Relaxed structures from a DFT study of an adlayer of CH on Rh(111)

They can include metastable forms and reference structures, such as a clean host or a free molecule. Learned potentials proposed many of the starting structures, and made any amorphous part.

A slab (C8H8Rh64), relaxed in rev-vdW-DF2 with the first 32 atoms held:
80
Lattice="10.7803 0 0 -5.3901 9.336 0 0 0 22.5" pbc="T T F"
Rh 0 1.556 6
Rh 2.695 1.556 6
Rh 5.39 1.556 6
Rh 8.085 1.556 6
Rh -1.347 3.89 6
Rh 1.347 3.89 6
Rh 4.043 3.89 6
Rh 6.738 3.89 6
Rh -2.695 6.224 6
Rh 0 6.224 6
Rh 2.695 6.224 6
Rh 5.39 6.224 6
Rh -4.043 8.558 6
Rh -1.348 8.558 6
Rh 1.348 8.558 6
Rh 4.043 8.558 6
Rh 1.347 0.778 8.2
Rh 4.043 0.778 8.2
Rh 6.738 0.778 8.2
Rh 9.433 0.778 8.2
Rh 0 3.112 8.2
Rh 2.695 3.112 8.2
Rh 5.39 3.112 8.2
Rh 8.085 3.112 8.2
Rh -1.347 5.446 8.2
Rh 1.347 5.446 8.2
Rh 4.043 5.446 8.2
Rh 6.738 5.446 8.2
Rh -2.695 7.78 8.2
Rh 0 7.78 8.2
Rh 2.695 7.78 8.2
Rh 5.39 7.78 8.2
Rh 1.357 2.327 10.345
Rh -0.004 4.665 10.345
Rh 2.69 0.009 10.378
Rh 5.397 0.002 10.365
Rh 8.068 0.001 10.384
Rh 10.767 0.003 10.353
Rh -1.346 2.334 10.401
Rh 4.054 2.328 10.368
Rh 6.752 2.325 10.364
Rh -2.682 4.657 10.355
Rh 2.701 4.659 10.389
Rh 5.399 4.665 10.381
Rh -4.039 7.004 10.371
Rh -1.341 7.009 10.388
Rh 1.328 7.002 10.35
Rh 4.051 7.006 10.375
Rh 2.697 1.618 12.596
Rh 8.073 1.55 12.604
Rh -1.35 3.948 12.608
Rh 1.295 3.895 12.617
Rh 4.027 3.919 12.649
Rh 0.042 6.191 12.607
Rh 5.33 6.212 12.631
Rh 4.039 8.597 12.618
Rh -0.006 1.559 12.719
Rh 5.36 1.568 12.697
Rh 6.751 3.917 12.713
Rh 2.714 6.223 12.698
Rh -2.703 6.268 12.686
Rh -4.061 8.538 12.7
Rh 1.329 8.546 12.724
Rh -1.408 8.57 12.682
C 5.304 0.008 13.918
C 6.782 2.321 13.871
C 1.414 2.41 13.858
C -2.623 4.707 13.896
C 4.079 5.416 13.918
C 1.321 6.922 13.9
C 5.311 9.293 13.911
C -2.725 7.793 13.965
H 6.882 2.26 14.966
H 1.487 2.421 14.958
H -2.555 4.636 14.993
H 4.129 5.396 15.018
H 1.227 6.892 14.998
H -0.054 9.326 15.018
H 5.277 9.267 15.012
H -2.728 7.796 15.065

A slab (C8H8Rh64), relaxed in rev-vdW-DF2 with the first 32 atoms held:
80
Lattice="10.7803 0 0 -5.3901 9.336 0 0 0 22.5" pbc="T T F"
Rh 0 1.556 6
Rh 2.695 1.556 6
Rh 5.39 1.556 6
Rh 8.085 1.556 6
Rh -1.347 3.89 6
Rh 1.347 3.89 6
Rh 4.043 3.89 6
Rh 6.738 3.89 6
Rh -2.695 6.224 6
Rh 0 6.224 6
Rh 2.695 6.224 6
Rh 5.39 6.224 6
Rh -4.043 8.558 6
Rh -1.348 8.558 6
Rh 1.348 8.558 6
Rh 4.043 8.558 6
Rh 1.347 0.778 8.2
Rh 4.043 0.778 8.2
Rh 6.738 0.778 8.2
Rh 9.433 0.778 8.2
Rh 0 3.112 8.2
Rh 2.695 3.112 8.2
Rh 5.39 3.112 8.2
Rh 8.085 3.112 8.2
Rh -1.347 5.446 8.2
Rh 1.347 5.446 8.2
Rh 4.043 5.446 8.2
Rh 6.738 5.446 8.2
Rh -2.695 7.78 8.2
Rh 0 7.78 8.2
Rh 2.695 7.78 8.2
Rh 5.39 7.78 8.2
Rh 1.352 2.33 10.35
Rh -0.008 9.334 10.349
Rh 2.686 0.005 10.394
Rh -1.341 2.332 10.393
Rh 4.043 2.34 10.361
Rh 6.745 2.326 10.375
Rh -2.698 4.681 10.38
Rh 0.007 4.667 10.359
Rh 2.685 4.676 10.393
Rh 5.378 4.67 10.352
Rh -4.031 6.994 10.354
Rh -1.327 7.008 10.376
Rh 1.356 6.998 10.357
Rh 4.059 7.003 10.385
Rh 2.699 9.33 10.369
Rh 5.382 9.326 10.356
Rh 2.708 1.584 12.607
Rh 5.35 1.566 12.614
Rh 8.079 1.587 12.646
Rh 4.036 3.888 12.617
Rh 2.703 6.247 12.611
Rh -2.684 6.276 12.609
Rh -1.376 8.565 12.622
Rh 4 8.564 12.607
Rh 0.015 1.542 12.703
Rh -1.404 3.892 12.695
Rh 1.325 3.898 12.703
Rh 6.727 3.861 12.709
Rh -0.007 6.222 12.698
Rh 5.392 6.195 12.723
Rh -4.066 8.553 12.711
Rh 1.339 8.597 12.697
C 5.288 0.076 13.852
C 1.438 2.311 13.885
C 8.056 3.057 13.946
C 5.31 4.591 13.911
C -0.082 4.677 13.922
C -3.956 6.978 13.898
C 1.434 7.015 13.874
C 5.262 9.31 13.885
H 5.225 0.081 14.953
H 1.46 2.258 14.985
H 8.054 3.006 15.045
H 5.284 4.569 15.012
H -0.047 4.66 15.023
H -3.931 6.933 14.998
H 1.45 6.963 14.974
H 5.236 9.26 14.985

A slab (C10H10Rh64), relaxed in rev-vdW-DF2 with the first 32 atoms held:
84
Lattice="10.7803 0 0 -5.3901 9.336 0 0 0 22.5" pbc="T T F"
Rh 0 1.556 6
Rh 2.695 1.556 6
Rh 5.39 1.556 6
Rh 8.085 1.556 6
Rh -1.347 3.89 6
Rh 1.347 3.89 6
Rh 4.043 3.89 6
Rh 6.738 3.89 6
Rh -2.695 6.224 6
Rh 0 6.224 6
Rh 2.695 6.224 6
Rh 5.39 6.224 6
Rh -4.043 8.558 6
Rh -1.348 8.558 6
Rh 1.348 8.558 6
Rh 4.043 8.558 6
Rh 1.347 0.778 8.2
Rh 4.043 0.778 8.2
Rh 6.738 0.778 8.2
Rh 9.433 0.778 8.2
Rh 0 3.112 8.2
Rh 2.695 3.112 8.2
Rh 5.39 3.112 8.2
Rh 8.085 3.112 8.2
Rh -1.347 5.446 8.2
Rh 1.347 5.446 8.2
Rh 4.043 5.446 8.2
Rh 6.738 5.446 8.2
Rh -2.695 7.78 8.2
Rh 0 7.78 8.2
Rh 2.695 7.78 8.2
Rh 5.39 7.78 8.2
Rh 1.351 2.332 10.346
Rh 5.393 4.682 10.349
Rh 1.359 6.997 10.348
Rh 6.727 6.992 10.349
Rh 2.705 9.329 10.348
Rh -1.331 2.322 10.396
Rh 4.049 2.349 10.388
Rh 6.745 2.328 10.36
Rh -2.691 4.665 10.386
Rh 0.018 4.66 10.396
Rh 2.693 4.674 10.353
Rh -1.339 6.999 10.36
Rh 4.049 6.998 10.445
Rh -2.705 9.323 10.388
Rh 0.008 9.332 10.385
Rh 5.384 9.335 10.353
Rh 5.33 1.539 12.64
Rh -1.363 8.619 12.64
Rh 2.71 1.547 12.714
Rh 0.018 1.564 12.677
Rh 8.066 1.59 12.669
Rh 6.73 3.836 12.682
Rh 1.35 3.87 12.677
Rh 4.048 3.925 12.671
Rh -0.039 6.224 12.669
Rh 2.651 6.241 12.686
Rh 5.438 6.197 12.711
Rh -2.652 6.258 12.682
Rh -4.07 8.536 12.671
Rh 1.332 8.567 12.671
Rh 4.006 8.588 12.686
Rh -1.395 3.917 12.761
C 10.764 0.001 13.895
C 8.016 0.06 13.91
C 4.075 0.759 13.93
C 1.348 2.334 13.923
C 5.414 4.603 13.924
C 2.686 4.682 13.895
C -3.974 7.014 13.924
C 1.261 7.032 13.91
C 8.035 3.072 13.971
C -1.338 5.51 13.971
H 8.043 0.041 15.011
H 4.122 0.732 15.03
H 1.374 2.319 15.023
H 5.403 4.62 15.025
H 2.696 4.674 14.996
H -3.994 7.015 15.025
H 1.292 7.018 15.011
H 5.385 9.332 14.996
H 7.995 3.078 15.071
H -1.364 5.542 15.071

A slab (C10H10Rh64), relaxed in rev-vdW-DF2 with the first 32 atoms held:
84
Lattice="10.7803 0 0 -5.3901 9.336 0 0 0 22.5" pbc="T T F"
Rh 0 1.556 6
Rh 2.695 1.556 6
Rh 5.39 1.556 6
Rh 8.085 1.556 6
Rh -1.347 3.89 6
Rh 1.347 3.89 6
Rh 4.043 3.89 6
Rh 6.738 3.89 6
Rh -2.695 6.224 6
Rh 0 6.224 6
Rh 2.695 6.224 6
Rh 5.39 6.224 6
Rh -4.043 8.558 6
Rh -1.348 8.558 6
Rh 1.348 8.558 6
Rh 4.043 8.558 6
Rh 1.347 0.778 8.2
Rh 4.043 0.778 8.2
Rh 6.738 0.778 8.2
Rh 9.433 0.778 8.2
Rh 0 3.112 8.2
Rh 2.695 3.112 8.2
Rh 5.39 3.112 8.2
Rh 8.085 3.112 8.2
Rh -1.347 5.446 8.2
Rh 1.347 5.446 8.2
Rh 4.043 5.446 8.2
Rh 6.738 5.446 8.2
Rh -2.695 7.78 8.2
Rh 0 7.78 8.2
Rh 2.695 7.78 8.2
Rh 5.39 7.78 8.2
Rh 2.704 0.006 10.349
Rh 8.078 0.007 10.349
Rh 5.389 0.014 10.394
Rh 1.353 2.317 10.389
Rh 4.048 2.337 10.353
Rh 6.738 2.34 10.374
Rh 9.429 2.316 10.382
Rh -0.002 4.659 10.384
Rh 2.706 4.666 10.378
Rh 5.396 4.656 10.368
Rh 8.078 4.678 10.355
Rh -4.039 6.996 10.382
Rh -1.347 6.997 10.366
Rh 1.36 7 10.375
Rh 4.05 7.009 10.367
Rh -5.385 9.327 10.372
Rh 0.004 1.604 12.617
Rh -2.658 6.207 12.584
Rh 2.678 6.166 12.615
Rh 2.684 1.513 12.685
Rh 8.084 1.505 12.688
Rh 5.375 1.579 12.682
Rh -1.331 3.871 12.687
Rh 4.03 3.892 12.68
Rh 5.362 6.269 12.676
Rh -4.072 8.54 12.673
Rh -1.358 8.525 12.683
Rh 1.336 8.55 12.702
Rh 4.059 8.543 12.669
Rh 1.309 3.901 12.758
Rh 6.756 3.923 12.791
Rh 0.035 6.268 12.78
C 3.982 2.342 13.903
C 6.745 2.273 13.921
C -0.043 3.029 13.947
C -2.565 4.799 13.908
C 5.29 4.769 13.934
C -2.734 9.271 13.925
C 2.718 9.265 13.929
C 1.454 5.479 13.955
C 5.384 7.793 13.962
C -0.021 7.864 13.979
H 6.718 2.218 15.022
H 4.044 2.328 15.003
H -0.07 2.997 15.047
H 5.274 4.75 15.035
H -2.546 4.867 15.008
H -2.699 9.284 15.025
H 2.689 9.284 15.03
H 1.506 5.535 15.054
H 5.373 7.793 15.062
H -0.005 7.879 15.08

A slab (C10H10Rh64), relaxed in rev-vdW-DF2 with the first 32 atoms held:
84
Lattice="10.7803 0 0 -5.3901 9.336 0 0 0 22.5" pbc="T T F"
Rh 0 1.556 6
Rh 2.695 1.556 6
Rh 5.39 1.556 6
Rh 8.085 1.556 6
Rh -1.347 3.89 6
Rh 1.347 3.89 6
Rh 4.043 3.89 6
Rh 6.738 3.89 6
Rh -2.695 6.224 6
Rh 0 6.224 6
Rh 2.695 6.224 6
Rh 5.39 6.224 6
Rh -4.043 8.558 6
Rh -1.348 8.558 6
Rh 1.348 8.558 6
Rh 4.043 8.558 6
Rh 1.347 0.778 8.2
Rh 4.043 0.778 8.2
Rh 6.738 0.778 8.2
Rh 9.433 0.778 8.2
Rh 0 3.112 8.2
Rh 2.695 3.112 8.2
Rh 5.39 3.112 8.2
Rh 8.085 3.112 8.2
Rh -1.347 5.446 8.2
Rh 1.347 5.446 8.2
Rh 4.043 5.446 8.2
Rh 6.738 5.446 8.2
Rh -2.695 7.78 8.2
Rh 0 7.78 8.2
Rh 2.695 7.78 8.2
Rh 5.39 7.78 8.2
Rh 1.349 2.329 10.35
Rh 6.741 2.328 10.348
Rh 2.694 4.675 10.348
Rh 1.359 6.997 10.348
Rh 6.73 6.995 10.347
Rh -0.001 0.002 10.351
Rh 8.089 0.005 10.354
Rh 9.439 2.314 10.394
Rh 4.046 2.356 10.398
Rh 0.004 4.655 10.39
Rh 5.396 4.673 10.351
Rh 8.086 4.654 10.391
Rh -1.343 7.002 10.363
Rh 4.048 7.002 10.439
Rh -2.697 9.328 10.382
Rh 0.009 9.33 10.389
Rh -1.357 3.922 12.644
Rh -1.352 8.628 12.64
Rh 2.716 1.55 12.711
Rh 5.368 1.546 12.719
Rh 0.007 1.581 12.678
Rh 8.082 1.587 12.688
Rh 1.356 3.875 12.685
Rh 6.725 3.875 12.683
Rh 4.037 3.953 12.677
Rh -2.649 6.228 12.68
Rh -0.048 6.22 12.688
Rh 2.648 6.242 12.699
Rh 5.438 6.237 12.695
Rh -4.042 8.549 12.667
Rh 1.345 8.544 12.669
Rh 4.035 8.582 12.664
C -0.001 0.006 13.885
C 8.069 0.008 13.89
C 1.348 2.339 13.925
C 6.726 2.343 13.928
C 2.678 4.685 13.91
C 5.394 4.683 13.908
C -1.352 5.393 13.948
C -3.954 7.025 13.917
C 1.248 7.026 13.921
C 4.039 0.742 13.958
H 8.065 -0.001 14.992
H 1.379 2.326 15.025
H 6.699 2.335 15.028
H 2.686 4.673 15.012
H 5.39 4.667 15.009
H -1.359 5.372 15.049
H -3.981 7.019 15.018
H 1.28 7.018 15.022
H -5.385 9.332 14.986
H 4.03 0.685 15.058

A slab (C10H10Rh64), relaxed in rev-vdW-DF2 with the first 32 atoms held:
84
Lattice="10.7803 0 0 -5.3901 9.336 0 0 0 22.5" pbc="T T F"
Rh 0 1.556 6
Rh 2.695 1.556 6
Rh 5.39 1.556 6
Rh 8.085 1.556 6
Rh -1.347 3.89 6
Rh 1.347 3.89 6
Rh 4.043 3.89 6
Rh 6.738 3.89 6
Rh -2.695 6.224 6
Rh 0 6.224 6
Rh 2.695 6.224 6
Rh 5.39 6.224 6
Rh -4.043 8.558 6
Rh -1.348 8.558 6
Rh 1.348 8.558 6
Rh 4.043 8.558 6
Rh 1.347 0.778 8.2
Rh 4.043 0.778 8.2
Rh 6.738 0.778 8.2
Rh 9.433 0.778 8.2
Rh 0 3.112 8.2
Rh 2.695 3.112 8.2
Rh 5.39 3.112 8.2
Rh 8.085 3.112 8.2
Rh -1.347 5.446 8.2
Rh 1.347 5.446 8.2
Rh 4.043 5.446 8.2
Rh 6.738 5.446 8.2
Rh -2.695 7.78 8.2
Rh 0 7.78 8.2
Rh 2.695 7.78 8.2
Rh 5.39 7.78 8.2
Rh 2.705 0.007 10.349
Rh 8.08 0.007 10.35
Rh 5.392 0.015 10.393
Rh 1.355 2.318 10.384
Rh 4.048 2.337 10.359
Rh 6.736 2.334 10.358
Rh 9.433 2.313 10.378
Rh -0.001 4.657 10.391
Rh 2.704 4.672 10.374
Rh 5.391 4.653 10.359
Rh 8.075 4.669 10.371
Rh -1.358 7.001 10.38
Rh 1.363 7.001 10.385
Rh 4.05 7.006 10.372
Rh 6.734 7.006 10.372
Rh 5.395 9.326 10.368
Rh -0.001 1.607 12.593
Rh -2.665 6.174 12.602
Rh 2.665 6.181 12.609
Rh 2.688 1.523 12.686
Rh 8.094 1.53 12.682
Rh 5.386 1.584 12.695
Rh -1.34 3.882 12.744
Rh 4.035 3.909 12.69
Rh 6.737 3.914 12.688
Rh 5.385 6.269 12.664
Rh -4.066 8.542 12.667
Rh 4.063 8.547 12.663
Rh -1.353 8.552 12.69
Rh 1.348 8.553 12.688
Rh 1.331 3.889 12.76
Rh -0.003 6.246 12.859
C 3.994 2.353 13.905
C 6.776 2.354 13.898
C -0.006 2.994 13.948
C 5.38 4.751 13.908
C -2.733 9.282 13.924
C 2.723 9.287 13.919
C -1.507 5.436 13.964
C 1.506 5.445 13.972
C 5.388 7.791 13.955
C 0 7.938 13.985
H 4.046 2.338 15.005
H 6.727 2.339 14.999
H -0.015 2.961 15.048
H 5.382 4.7 15.008
H -2.701 9.297 15.025
H 2.696 9.304 15.021
H -1.582 5.456 15.063
H 1.576 5.473 15.071
H 5.382 7.79 15.055
H -0.003 7.98 15.086

A slab (C12H12Rh64), relaxed in rev-vdW-DF2 with the first 32 atoms held:
88
Lattice="10.7803 0 0 -5.3901 9.336 0 0 0 22.5" pbc="T T F"
Rh 0 1.556 6
Rh 2.695 1.556 6
Rh 5.39 1.556 6
Rh 8.085 1.556 6
Rh -1.347 3.89 6
Rh 1.347 3.89 6
Rh 4.043 3.89 6
Rh 6.738 3.89 6
Rh -2.695 6.224 6
Rh 0 6.224 6
Rh 2.695 6.224 6
Rh 5.39 6.224 6
Rh -4.043 8.558 6
Rh -1.348 8.558 6
Rh 1.348 8.558 6
Rh 4.043 8.558 6
Rh 1.347 0.778 8.2
Rh 4.043 0.778 8.2
Rh 6.738 0.778 8.2
Rh 9.433 0.778 8.2
Rh 0 3.112 8.2
Rh 2.695 3.112 8.2
Rh 5.39 3.112 8.2
Rh 8.085 3.112 8.2
Rh -1.347 5.446 8.2
Rh 1.347 5.446 8.2
Rh 4.043 5.446 8.2
Rh 6.738 5.446 8.2
Rh -2.695 7.78 8.2
Rh 0 7.78 8.2
Rh 2.695 7.78 8.2
Rh 5.39 7.78 8.2
Rh 0.009 0.004 10.376
Rh 2.705 0.001 10.359
Rh -1.347 2.336 10.365
Rh 1.355 2.341 10.36
Rh 4.029 2.321 10.387
Rh 6.73 2.322 10.387
Rh -2.686 4.672 10.376
Rh 0.01 4.669 10.359
Rh 2.682 4.656 10.357
Rh 5.38 4.663 10.386
Rh -4.042 7.004 10.366
Rh -1.34 7.009 10.36
Rh 1.335 6.989 10.387
Rh 4.035 6.99 10.387
Rh -0.013 9.324 10.357
Rh 2.685 9.331 10.386
Rh 5.403 1.585 12.649
Rh 4.066 3.897 12.64
Rh 2.708 6.252 12.648
Rh 1.37 8.565 12.641
Rh 2.672 1.548 12.67
Rh -0.008 1.551 12.67
Rh 8.134 1.587 12.743
Rh -1.356 3.886 12.667
Rh -2.703 6.219 12.67
Rh -0.024 6.215 12.67
Rh 5.439 6.255 12.743
Rh -4.051 8.555 12.668
Rh 1.379 3.911 12.765
Rh 6.725 3.889 12.841
Rh -1.316 8.578 12.765
Rh 4.03 8.558 12.841
C 2.633 0.01 13.917
C 5.517 0.082 13.917
C 1.32 2.284 13.918
C -0.062 4.678 13.916
C 2.823 4.75 13.916
C -1.375 6.952 13.918
C 9.49 0.856 13.984
C 5.265 3.048 13.962
C 8.178 3.131 13.982
C 6.795 5.523 13.984
C 2.57 7.716 13.962
C 5.483 7.798 13.982
H 2.577 0.029 15.017
H 5.54 0.092 15.018
H 1.309 2.225 15.018
H -0.117 4.697 15.016
H 2.843 4.761 15.017
H -1.387 6.893 15.018
H 9.526 0.926 15.083
H 5.211 3.021 15.061
H 8.257 3.126 15.08
H 6.831 5.595 15.083
H 2.517 7.691 15.062
H 5.563 7.794 15.081

A slab (C12H12Rh64), relaxed in rev-vdW-DF2 with the first 32 atoms held:
88
Lattice="10.7803 0 0 -5.3901 9.336 0 0 0 22.5" pbc="T T F"
Rh 0 1.556 6
Rh 2.695 1.556 6
Rh 5.39 1.556 6
Rh 8.085 1.556 6
Rh -1.347 3.89 6
Rh 1.347 3.89 6
Rh 4.043 3.89 6
Rh 6.738 3.89 6
Rh -2.695 6.224 6
Rh 0 6.224 6
Rh 2.695 6.224 6
Rh 5.39 6.224 6
Rh -4.043 8.558 6
Rh -1.348 8.558 6
Rh 1.348 8.558 6
Rh 4.043 8.558 6
Rh 1.347 0.778 8.2
Rh 4.043 0.778 8.2
Rh 6.738 0.778 8.2
Rh 9.433 0.778 8.2
Rh 0 3.112 8.2
Rh 2.695 3.112 8.2
Rh 5.39 3.112 8.2
Rh 8.085 3.112 8.2
Rh -1.347 5.446 8.2
Rh 1.347 5.446 8.2
Rh 4.043 5.446 8.2
Rh 6.738 5.446 8.2
Rh -2.695 7.78 8.2
Rh 0 7.78 8.2
Rh 2.695 7.78 8.2
Rh 5.39 7.78 8.2
Rh 5.392 0.002 10.361
Rh 1.358 2.338 10.389
Rh 4.051 2.34 10.357
Rh 6.732 2.338 10.36
Rh 9.429 2.336 10.391
Rh 0.005 4.683 10.371
Rh 2.709 4.671 10.361
Rh 5.397 4.664 10.431
Rh 8.079 4.671 10.36
Rh -1.348 6.999 10.361
Rh 1.352 7 10.363
Rh 4.047 6.988 10.361
Rh 6.737 6.992 10.358
Rh -2.68 9.327 10.374
Rh 2.684 9.324 10.371
Rh 5.392 9.325 10.389
Rh 2.673 1.532 12.662
Rh 8.103 1.529 12.661
Rh 5.389 1.58 12.742
Rh -1.315 3.888 12.66
Rh 1.312 3.884 12.668
Rh 4.02 3.883 12.672
Rh 6.76 3.877 12.668
Rh -2.716 6.213 12.742
Rh -0.004 6.233 12.675
Rh 2.713 6.214 12.743
Rh 5.385 6.247 12.672
Rh -4.033 8.59 12.663
Rh -1.344 8.556 12.67
Rh 1.338 8.556 12.675
Rh 4.03 8.591 12.667
Rh -0.005 1.559 12.899
C 3.955 2.34 13.912
C 6.816 2.338 13.913
C 2.65 4.599 13.917
C 8.121 4.598 13.913
C -1.331 7.02 13.909
C 1.322 7.017 13.909
C 4.079 7.076 13.917
C 6.688 7.075 13.912
C -0.007 9.313 13.909
C 1.469 0.708 13.987
C 9.309 0.711 13.991
C -0.004 3.254 13.991
H 3.914 2.347 15.012
H 6.86 2.344 15.013
H 2.635 4.561 15.017
H 8.138 4.556 15.013
H -1.286 7.048 15.008
H 1.276 7.042 15.009
H 4.106 7.108 15.017
H 6.662 7.107 15.012
H -0.009 9.26 15.008
H 1.554 0.661 15.084
H 9.221 0.664 15.088
H -0.009 3.353 15.088

A slab (C12H12Rh64), relaxed in rev-vdW-DF2 with the first 32 atoms held:
88
Lattice="10.7803 0 0 -5.3901 9.336 0 0 0 22.5" pbc="T T F"
Rh 0 1.556 6
Rh 2.695 1.556 6
Rh 5.39 1.556 6
Rh 8.085 1.556 6
Rh -1.347 3.89 6
Rh 1.347 3.89 6
Rh 4.043 3.89 6
Rh 6.738 3.89 6
Rh -2.695 6.224 6
Rh 0 6.224 6
Rh 2.695 6.224 6
Rh 5.39 6.224 6
Rh -4.043 8.558 6
Rh -1.348 8.558 6
Rh 1.348 8.558 6
Rh 4.043 8.558 6
Rh 1.347 0.778 8.2
Rh 4.043 0.778 8.2
Rh 6.738 0.778 8.2
Rh 9.433 0.778 8.2
Rh 0 3.112 8.2
Rh 2.695 3.112 8.2
Rh 5.39 3.112 8.2
Rh 8.085 3.112 8.2
Rh -1.347 5.446 8.2
Rh 1.347 5.446 8.2
Rh 4.043 5.446 8.2
Rh 6.738 5.446 8.2
Rh -2.695 7.78 8.2
Rh 0 7.78 8.2
Rh 2.695 7.78 8.2
Rh 5.39 7.78 8.2
Rh 2.702 0.001 10.347
Rh 2.681 4.656 10.349
Rh -1.341 7.004 10.346
Rh 0.007 0.009 10.374
Rh -1.34 2.34 10.372
Rh 1.356 2.34 10.364
Rh 4.024 2.326 10.38
Rh 6.726 2.327 10.397
Rh -2.684 4.669 10.379
Rh 0.011 4.668 10.362
Rh 5.38 4.668 10.385
Rh -4.038 7.005 10.368
Rh 1.335 6.981 10.379
Rh 4.038 6.991 10.385
Rh -0.014 9.321 10.378
Rh 2.685 9.328 10.396
Rh 4.064 3.895 12.619
Rh 2.708 6.247 12.625
Rh 2.689 1.547 12.66
Rh -0.018 1.555 12.656
Rh 5.388 1.564 12.698
Rh -1.359 3.883 12.657
Rh 1.37 3.909 12.747
Rh -2.682 6.231 12.681
Rh -0.015 6.239 12.665
Rh 5.453 6.263 12.746
Rh -4.036 8.57 12.684
Rh -1.339 8.572 12.668
Rh 1.353 8.557 12.697
Rh 8.074 1.554 12.838
Rh 6.726 3.911 12.84
Rh 4.049 8.545 12.835
C 2.71 0.01 13.904
C 1.323 2.279 13.903
C -0.067 4.689 13.903
C 2.818 4.744 13.893
C -1.341 7.027 13.905
C 6.617 0.71 13.975
C 9.54 0.837 13.997
C 5.249 3.094 13.958
C 8.188 3.182 13.997
C 6.815 5.539 13.986
C 2.608 7.672 13.961
C 5.503 7.804 13.986
H 1.313 2.229 15.003
H -0.114 4.705 15.003
H 2.84 4.753 14.993
H -1.375 7.003 15.005
H -2.717 9.333 15.004
H 6.618 0.71 15.076
H 9.602 0.876 15.096
H 5.208 3.085 15.058
H 8.255 3.211 15.096
H 6.851 5.604 15.085
H 2.585 7.647 15.061
H 5.57 7.805 15.085

A slab (C12H12Rh64), relaxed in rev-vdW-DF2 with the first 32 atoms held:
88
Lattice="10.7803 0 0 -5.3901 9.336 0 0 0 22.5" pbc="T T F"
Rh 0 1.556 6
Rh 2.695 1.556 6
Rh 5.39 1.556 6
Rh 8.085 1.556 6
Rh -1.347 3.89 6
Rh 1.347 3.89 6
Rh 4.043 3.89 6
Rh 6.738 3.89 6
Rh -2.695 6.224 6
Rh 0 6.224 6
Rh 2.695 6.224 6
Rh 5.39 6.224 6
Rh -4.043 8.558 6
Rh -1.348 8.558 6
Rh 1.348 8.558 6
Rh 4.043 8.558 6
Rh 1.347 0.778 8.2
Rh 4.043 0.778 8.2
Rh 6.738 0.778 8.2
Rh 9.433 0.778 8.2
Rh 0 3.112 8.2
Rh 2.695 3.112 8.2
Rh 5.39 3.112 8.2
Rh 8.085 3.112 8.2
Rh -1.347 5.446 8.2
Rh 1.347 5.446 8.2
Rh 4.043 5.446 8.2
Rh 6.738 5.446 8.2
Rh -2.695 7.78 8.2
Rh 0 7.78 8.2
Rh 2.695 7.78 8.2
Rh 5.39 7.78 8.2
Rh 0.013 0.006 10.375
Rh 2.71 0.006 10.373
Rh 5.377 -0.001 10.365
Rh -1.345 2.332 10.37
Rh 1.361 2.342 10.373
Rh 4.042 2.33 10.368
Rh 6.728 2.321 10.378
Rh -2.696 4.667 10.37
Rh 0.006 4.67 10.356
Rh 2.689 4.652 10.365
Rh 5.379 4.657 10.377
Rh -4.044 7.006 10.366
Rh -1.343 7.007 10.357
Rh 1.331 6.989 10.388
Rh 4.035 6.99 10.382
Rh 2.688 9.329 10.383
Rh 5.426 1.571 12.642
Rh 4.059 3.932 12.644
Rh 2.697 6.264 12.645
Rh 1.373 8.556 12.636
Rh -0.015 1.542 12.671
Rh 8.107 1.593 12.731
Rh -1.365 3.877 12.692
Rh 6.743 3.896 12.734
Rh -2.719 6.209 12.688
Rh -0.038 6.209 12.671
Rh 5.427 6.226 12.732
Rh -4.062 8.547 12.668
Rh 2.706 1.566 12.759
Rh 1.355 3.911 12.763
Rh -1.331 8.558 12.763
Rh 4.029 8.554 12.836
C 5.52 0.05 13.907
C 1.266 2.298 13.94
C 4.166 2.42 13.897
C -0.075 4.68 13.927
C 2.79 4.779 13.914
C -1.388 6.94 13.924
C -2.774 9.291 13.938
C 9.467 0.86 13.979
C 8.097 3.136 13.967
C 6.761 5.446 13.967
C 2.569 7.722 13.965
C 5.477 7.774 13.978
H 5.518 0.065 15.008
H 1.238 2.276 15.041
H 4.151 2.413 14.998
H -0.116 4.696 15.027
H 2.796 4.77 15.016
H -1.397 6.89 15.025
H -2.81 9.278 15.039
H 9.492 0.926 15.078
H 8.144 3.16 15.067
H 6.809 5.476 15.067
H 2.52 7.699 15.064
H 5.548 7.763 15.077
